Relaxed surfaces of KSb3Ta2Hf4S18 (C2/m)

Miller indices refer to the conventional cell with roughly a = 19.4 Å, b = 11.2 Å, c = 7.6 Å, beta = 90.3°. A slab's termination, or an adsorbate's site, needn't be the most stable one. Unless it was free, the lattice is the bulk crystal's, which may come from another functional.

A (001) slab (16 Hf, 4 K, 72 S, 12 Sb and 8 Ta atoms), relaxed in r2SCAN:
112
Lattice="11.17 0 0 -0.0502 19.3179 0 0 0 30.9705" pbc="T T F"
K 11.112 19.286 8.101
S 3.558 8.374 10.04
S 7.593 8.467 10.008
S 0.011 8.633 10.105
S 5.644 12.063 10.063
S 9.252 5.241 10.195
S 5.507 5.445 10.194
S 1.983 11.739 10.153
S 9.149 11.826 10.163
S 7.597 2.038 10.314
S 1.954 5.208 10.283
S 3.603 15.026 10.254
S 7.555 15.042 10.325
S 11.045 15.223 10.319
S 1.893 18.221 10.329
S 5.551 18.371 10.345
S 3.534 2.123 10.351
S 0.082 2.208 10.376
S 9.227 18.146 10.403
Ta 3.657 6.476 11.449
Sb 5.651 9.601 11.383
Hf 7.46 6.419 11.52
Hf 9.31 9.636 11.469
Ta 7.356 12.903 11.458
Sb 11.109 6.476 11.631
Hf 1.848 9.634 11.582
Sb 0.057 12.812 11.617
Hf 3.717 12.872 11.648
Sb 5.65 3.194 11.701
Hf 1.837 16.072 11.716
Sb 5.492 16.124 11.747
Hf 3.761 0.014 11.771
Sb 11.138 0.029 11.808
Hf 9.306 3.236 11.767
Hf 7.399 19.316 11.835
Ta 1.951 3.233 11.865
Ta 9.321 16.005 11.875
S 5.512 7.465 12.884
S 7.456 10.796 12.872
S 2.072 7.512 12.989
S 9.162 7.606 13.002
S -0.008 10.563 12.989
S 3.686 10.714 12.963
S 5.683 13.724 13.04
S 9.161 13.932 13.029
S 0.086 4.17 13.125
S 3.635 4.425 13.052
S 7.532 4.414 13.103
S 1.965 13.936 13.103
S 5.595 0.994 13.221
S 2.002 1.24 13.248
S 11.082 16.949 13.24
S 3.557 17.227 13.194
S 7.596 17.154 13.18
S 9.201 1.167 13.275
K 5.604 9.658 15.339
K 11.113 19.297 15.632
S 3.596 8.398 17.722
S 7.567 8.471 17.696
S 0.002 8.643 17.749
S 5.635 12.006 17.731
S 5.511 5.467 17.845
S 1.991 11.728 17.776
S 9.121 11.801 17.791
S 1.962 5.213 17.918
S 9.235 5.223 17.867
S 3.582 15.019 17.868
S 7.556 15.023 17.941
S 11.034 15.231 17.93
S 7.606 2.032 17.968
S 3.526 2.126 17.982
S 1.861 18.242 18.008
S 5.555 18.392 17.981
S 0.086 2.172 18.086
S 9.261 18.159 18.098
Ta 3.647 6.404 19.106
Hf 9.318 9.639 19.135
Ta 7.397 12.951 19.096
Hf 7.462 6.401 19.204
Hf 1.837 9.623 19.2
Sb 5.63 9.608 19.163
Sb 0.055 12.831 19.224
Sb 5.659 3.161 19.339
Sb 11.118 6.443 19.27
Hf 3.711 12.883 19.255
Hf 1.831 16.084 19.322
Hf 3.749 0.004 19.389
Sb 5.49 16.143 19.354
Hf 7.458 0.002 19.501
Ta 1.94 3.161 19.522
Hf 9.307 3.218 19.45
Ta 9.361 16.052 19.513
Sb 11.116 0.037 19.587
S 5.515 7.429 20.595
S 2.063 7.514 20.62
S -0.004 10.584 20.626
S 3.654 10.734 20.642
S 7.49 10.81 20.568
S 9.162 13.913 20.646
S 3.644 4.429 20.688
S 9.17 7.599 20.656
S 5.672 13.733 20.651
S 1.944 13.929 20.716
S 0.09 4.193 20.776
S 7.515 4.397 20.775
S 7.568 17.13 20.808
S 3.564 17.216 20.818
S 5.586 1.004 20.866
S 2.04 1.264 20.931
S 11.073 16.893 20.908
S 9.175 1.17 20.963
K 5.605 9.669 22.87

A (110) slab (8 Hf, 2 K, 36 S, 6 Sb and 4 Ta atoms), relaxed in r2SCAN:
56
Lattice="7.7053 0 0 -0.0182 11.17 0 0 0 33.9254" pbc="T T F"
S 0.781 3.624 7.599
S 0.777 7.569 7.726
S 0.847 11.031 7.802
Sb 7.323 5.455 8.775
Hf 0.042 1.837 9.064
Ta 0.062 9.231 9.127
S 6.013 7.859 10.05
S 6.157 11.111 9.954
S 6.004 3.329 10.11
S 1.033 5.572 10.882
S 1.421 2.033 11.031
S 1.41 9.102 10.995
K 3.743 0.037 12.115
Sb 7.532 0.016 12.149
Hf 7.437 3.721 12.083
Hf 7.358 7.401 12.079
S 6.027 5.562 13.084
S 6.109 9.28 13.326
S 6.204 1.86 13.417
S 1.258 7.515 14.094
S 1.264 3.59 14.18
S 1.433 0.064 14.484
Sb 7.604 5.64 15.319
Ta 0.109 1.83 15.418
Hf 7.637 9.295 15.388
S 6.337 0.079 16.373
S 6.275 3.522 16.514
S 6.206 7.58 16.527
S 1.43 2.038 17.412
S 1.481 9.15 17.399
S 1.368 5.481 17.552
Ta 7.596 3.73 18.507
Hf 0.05 7.435 18.538
Sb 0.083 11.09 18.606
S 6.272 5.495 19.442
S 6.441 1.97 19.745
S 6.429 9.215 19.832
S 1.501 3.7 20.509
S 1.578 7.45 20.599
S 1.66 11.168 20.842
Hf 0.269 1.839 21.842
Sb 0.174 5.544 21.777
K 3.962 5.523 21.81
Hf 0.329 9.329 21.847
S 6.284 3.527 22.895
S 6.277 7.627 22.93
S 6.655 11.158 23.043
S 1.701 2.231 23.815
S 1.675 8.871 23.876
S 1.53 5.619 23.972
Ta 7.625 7.499 24.798
Hf 7.664 3.723 24.861
Sb 0.382 0.105 25.15
S 6.84 5.699 26.123
S 6.91 9.161 26.199
S 6.924 1.936 26.327

A (201) slab (8 Hf, 2 K, 36 S, 6 Sb and 4 Ta atoms), relaxed in r2SCAN with the first 19 atoms held:
56
Lattice="11.1448 0 0 -5.5724 12.3842 0 0 0 26.6261" pbc="T T F"
S -2.013 7.882 11.912
S 2.013 7.882 11.912
S 5.572 8.013 11.878
Ta -3.747 9.611 12.351
Sb 0 9.611 12.351
Ta 3.747 9.611 12.351
S 5.572 11.209 12.823
S -2.013 11.34 12.789
S 2.013 11.34 12.789
S 0 5.484 13.803
S 3.626 5.313 13.931
S 7.519 5.313 13.931
Sb 5.572 7.028 14.427
Hf -1.872 7.11 14.396
Hf 1.872 7.11 14.396
S -3.624 8.937 14.7
S 3.624 8.937 14.7
S 0 8.772 14.911
K 0 12.014 15.362
S 0 0.974 7.93
S 3.354 0.629 8.043
S 7.791 0.629 8.043
Sb 5.572 2.59 8.449
S 3.646 4.128 8.787
S 7.498 4.128 8.787
Hf 1.857 2.482 8.899
Hf 9.288 2.482 8.899
S 0 4.121 9.023
K 0 7.164 9.303
S 0 10.467 9.787
S -3.615 10.259 10.029
S 3.615 10.259 10.029
Hf -1.869 12.142 10.257
Hf 1.869 12.142 10.257
Sb 5.572 12.223 10.266
S 5.572 1.438 10.778
S 1.92 1.482 11.103
S 9.225 1.482 11.103
S 1.988 2.678 15.534
S 9.157 2.678 15.534
S 5.572 2.747 15.962
Hf 3.686 4.526 16.334
Hf 7.459 4.526 16.334
Sb 0 4.674 16.264
S -1.937 6.311 16.814
S 1.937 6.311 16.814
S 5.572 6.047 16.977
S 0 0.257 17.48
Ta 1.829 1.82 17.649
Ta 9.316 1.82 17.649
S 3.565 0.266 17.921
S 7.58 0.266 17.921
Sb 5.572 1.926 18.323
S 3.256 3.544 18.63
S 7.889 3.544 18.63
S 0 3.124 18.722

A (001) slab (8 Hf, 2 K, 36 S, 6 Sb and 4 Ta atoms), relaxed in r2SCAN with the first 19 atoms held:
56
Lattice="11.1448 0 0 -5.5724 9.6807 0 0 0 28.6006" pbc="T T F"
Sb 0 0.014 11.633
Ta 3.747 0.014 11.633
Ta 7.398 0.014 11.633
Hf 1.872 3.245 11.587
Hf 9.273 3.245 11.587
Sb 5.572 3.328 11.614
Sb 0 6.381 11.651
Hf -3.701 6.465 11.678
Hf 3.701 6.465 11.678
S 5.572 0.972 12.997
S 2.013 1.095 13.051
S 9.132 1.095 13.051
S 0 4.149 13.063
S 3.626 4.362 13.07
S 7.519 4.362 13.07
S 5.572 7.446 13.115
S -1.949 7.705 13.052
S 1.949 7.705 13.052
K 0 0.022 15.485
K 5.572 9.663 8.01
S 0 2.283 10.122
S 3.613 2.006 10.195
S 7.532 2.006 10.195
S -1.952 5.344 10.185
S 1.952 5.344 10.185
S 5.572 5.571 10.189
S -3.555 8.602 10.194
S 3.555 8.602 10.194
S 0 8.739 10.253
S 3.618 2.015 17.684
S 7.527 2.015 17.684
S 0 2.264 17.685
S -1.97 5.35 17.673
S 1.97 5.35 17.673
S 5.572 5.578 17.679
S -3.592 8.641 17.754
S 3.592 8.641 17.754
S 0 8.784 17.754
Ta 3.731 0.041 19.147
Ta 7.414 0.041 19.147
Hf -1.868 3.249 19.088
Hf 1.868 3.249 19.088
Sb 5.572 3.334 19.08
Sb 0 6.413 19.088
Hf -3.708 6.475 19.18
Hf 3.708 6.475 19.18
Sb -5.572 9.679 19.305
S 5.572 1.007 20.489
S 0 4.2 20.535
S -1.918 7.698 20.523
S 1.918 7.698 20.523
S 2.051 1.124 20.574
S 9.094 1.124 20.574
S 3.644 4.365 20.554
S 7.5 4.365 20.554
S 5.572 7.433 20.637

A (11-1) slab (16 Hf, 4 K, 72 S, 12 Sb and 8 Ta atoms), relaxed in r2SCAN:
112
Lattice="13.5491 0 0 4.3613 20.3632 0 0 0 27.6124" pbc="T T F"
K 2.12 0.994 7.882
S 15.299 9.385 8.232
S 14.164 12.43 8.18
S 10.678 19.56 8.221
S 5.112 2.235 8.296
S 3.534 5.243 8.265
S 12.511 15.412 8.255
Sb 4.369 7.995 8.508
Sb 13.32 18.059 8.479
S 15.584 17.095 8.641
S 9.489 0.312 8.701
S 6.613 6.948 8.681
S 8.045 3.464 8.775
S 4.906 10.52 8.774
S 3.515 13.661 8.945
Ta 7.405 1.192 9.022
Hf 5.871 4.66 8.98
Hf 14.853 14.788 9.001
Ta 2.791 11.403 9.06
S 14.051 6.292 10.12
S 9.464 16.511 10.092
S 12.35 9.567 10.258
S 7.816 19.838 10.343
S 10.734 13.075 10.383
S 1.898 2.881 10.469
Hf 14.73 8.646 10.528
Sb 13.121 12.032 10.524
Hf 10.186 18.832 10.546
Hf 2.772 5.326 10.613
Hf 11.718 15.464 10.605
Sb 4.304 1.954 10.752
S 3.585 7.735 10.906
S 12.568 17.883 10.887
S 6.908 0.823 11.244
S 15.726 11.02 11.248
S 5.184 4.546 11.289
S 14.086 14.652 11.273
S 9.487 10.484 12.325
S 7.924 13.6 12.349
S 0.585 0.344 12.387
S 10.852 7.041 12.391
S 6.253 17.29 12.35
S 12.588 3.409 12.476
Hf 11.747 9.358 12.733
Sb 8.695 16.242 12.708
Sb 13.29 6.053 12.756
Ta 10.299 12.775 12.83
Hf 7.19 19.578 12.829
Ta 1.359 2.631 13.005
S 14.15 8.52 13.034
S 9.595 18.685 13.043
S 2.2 4.905 13.115
S 11.113 15.073 13.085
S 12.443 11.816 13.266
S 3.528 1.634 13.434
K 6.613 2.952 13.827
K 15.488 13.12 13.786
S 5.024 14.438 14.179
S 9.658 4.256 14.346
S 10.988 0.999 14.527
S 6.352 11.166 14.498
S 7.951 7.552 14.578
Ta 7.193 13.441 14.607
S 16.868 17.75 14.57
Ta 11.802 3.297 14.783
Hf 5.723 16.857 14.784
Hf 10.354 6.714 14.879
Sb 8.811 10.019 14.856
Sb 17.767 20.192 14.904
S 9.513 12.663 15.137
S 11.249 9.031 15.221
S 7.967 15.727 15.226
S 0.628 2.472 15.264
S 12.614 5.588 15.288
S 6.66 19.145 15.262
S 8.015 1.42 16.339
S 3.368 11.526 16.324
S 6.375 5.052 16.365
S 15.193 15.249 16.369
S 4.967 8.337 16.707
S 13.895 18.552 16.726
Sb 4.248 14.118 16.86
Hf 10.383 0.608 17.008
Hf 5.78 10.745 16.999
Sb 8.98 4.04 17.088
Hf 7.371 7.426 17.085
S 6.653 13.191 17.144
Hf 16.276 17.603 17.066
S 11.367 2.996 17.229
S 5.097 16.597 17.269
S 9.751 6.505 17.354
S 8.05 9.78 17.492
S 16.998 19.924 17.52
Hf 7.248 1.284 18.611
Ta 5.761 4.669 18.552
Hf 2.681 11.412 18.633
Ta 14.696 14.879 18.591
S 5.036 2.41 18.668
S 3.646 5.552 18.838
S 14.056 12.608 18.838
S 15.488 9.124 18.931
S 12.612 15.76 18.911
S 10.878 19.34 18.971
Sb 4.183 8.077 19.105
Sb 13.143 18.376 19.133
S 5.018 10.829 19.347
S 3.44 13.836 19.316
S 9.59 0.66 19.357
S 7.937 3.641 19.432
S 6.802 6.687 19.38
S 15.785 16.875 19.391
K 6.431 15.078 19.731

A (11-1) slab (8 Hf, 2 K, 36 S, 6 Sb and 4 Ta atoms), relaxed in r2SCAN with the first 19 atoms held:
56
Lattice="11.17 0 0 5.5724 12.3502 0 0 0 26.6588" pbc="T T F"
S 5.618 7.946 11.822
S 13.144 7.801 11.878
S 9.254 7.777 11.98
Sb 11.195 9.603 12.337
Hf 14.928 9.583 12.295
Hf 7.462 9.624 12.379
S 13.136 11.43 12.694
S 9.246 11.405 12.796
S 5.602 11.261 12.853
S 11.112 5.487 13.806
S 3.676 5.309 13.926
S 7.586 5.351 13.986
Hf 13.061 7.048 14.319
Sb 5.543 7.133 14.333
Ta 9.326 7.066 14.363
S 14.778 8.884 14.742
S 7.663 8.811 14.787
S 11.128 8.704 14.87
K 11.201 12.004 15.35
S 11.142 1.669 7.735
S 3.404 0.895 8.107
S 7.904 0.809 8.181
Sb 5.33 2.582 8.554
S 7.892 4.175 8.662
S 3.604 4.305 8.955
Hf 1.805 2.674 9.112
Ta 9.457 2.659 9.139
K 11.025 7.141 9.415
S 11.264 10.67 9.765
S 7.611 10.422 9.927
S 14.777 10.448 9.882
S 11.145 4.101 9.993
Ta 13.145 12.192 10.248
Hf 9.35 12.244 10.419
Sb 5.711 12.11 10.488
S 5.677 1.58 10.827
S 9.118 1.532 11.203
S 2.015 1.53 11.254
S 2.012 2.853 15.549
S 9.141 2.894 15.541
S 5.68 2.884 16.003
Sb 11.267 4.53 16.353
Hf 3.749 4.589 16.441
Ta 7.521 4.603 16.463
S 9.244 6.368 16.702
S 13.136 6.371 16.759
S 5.704 6.152 16.905
S 11.211 0.227 17.296
Hf 1.859 1.825 17.734
Hf 9.417 1.802 17.682
S 3.764 0.246 17.917
S 7.514 0.29 17.956
Sb 5.582 1.871 18.363
S 7.883 3.796 18.573
S 11.193 3.286 18.736
S 3.352 3.675 18.656
